Relaxed structures: LiInOTe

In LiInOTe, one In atom in 8 was replaced by Ga or Sn. All runs used one cell of 32 atoms, in which the atoms and the lattice relaxed.

LiInOTe (Pmm2), relaxed in LDA (VASP):
{"group": "Pmm2", "cell": {"a": 3.718, "b": 4.059, "c": 5.306}, "sites": [["In", "1d", 0.5, 0.5, 0.2437], ["Li", "1a", 0, 0, 0.5295], ["O", "1b", 0, 0.5, 0.4332], ["Te", "1c", 0.5, 0, 0.9009]]}

Ga substituting for In in LiInOTe (Pmm2), 1 in 8, relaxed in LDA (VASP):
{"group": "Fmm2", "cell": {"a": 14.683, "b": 16.134, "c": 10.671}, "sites": [["Ga", "4a", 0, 0, 0.6326], ["In", "4a", 0, 0, 0.1166], ["In", "8b", 0.25, 0.25, 0.1307], ["In", "8c", 0, 0.2486, 0.6335], ["In", "8d", 0.2439, 0, 0.624], ["Li", "16e", 0.1195, 0.1253, 0.4882], ["Li", "16e", 0.1256, 0.1264, 0.9833], ["O", "8d", 0.1094, 0, 0.5421], ["O", "8d", 0.1294, 0, 0.0294], ["O", "16e", 0.1243, 0.2487, 0.5339], ["Te", "8c", 0, 0.1182, 0.7949], ["Te", "8c", 0, 0.1224, 0.2951], ["Te", "16e", 0.248, 0.1233, 0.3002]]}

Sn substituting for In in LiInOTe (Pmm2), 1 in 8, relaxed in LDA (VASP):
{"group": "Fmm2", "cell": {"a": 14.967, "b": 16.163, "c": 10.64}, "sites": [["In", "4a", 0, 0, 0.1556], ["In", "8b", 0.25, 0.25, 0.1294], ["In", "8c", 0, 0.2475, 0.6314], ["In", "8d", 0.2395, 0, 0.1349], ["Li", "16e", 0.1172, 0.1237, 0.9827], ["Li", "16e", 0.1332, 0.1265, 0.4887], ["O", "8d", 0.1147, 0, 0.0432], ["O", "8d", 0.1474, 0, 0.5261], ["O", "16e", 0.1252, 0.2457, 0.0359], ["Sn", "4a", 0, 0, 0.5659], ["Te", "8c", 0, 0.1106, 0.7782], ["Te", "8c", 0, 0.1322, 0.3136], ["Te", "16e", 0.2461, 0.1263, 0.8016]]}
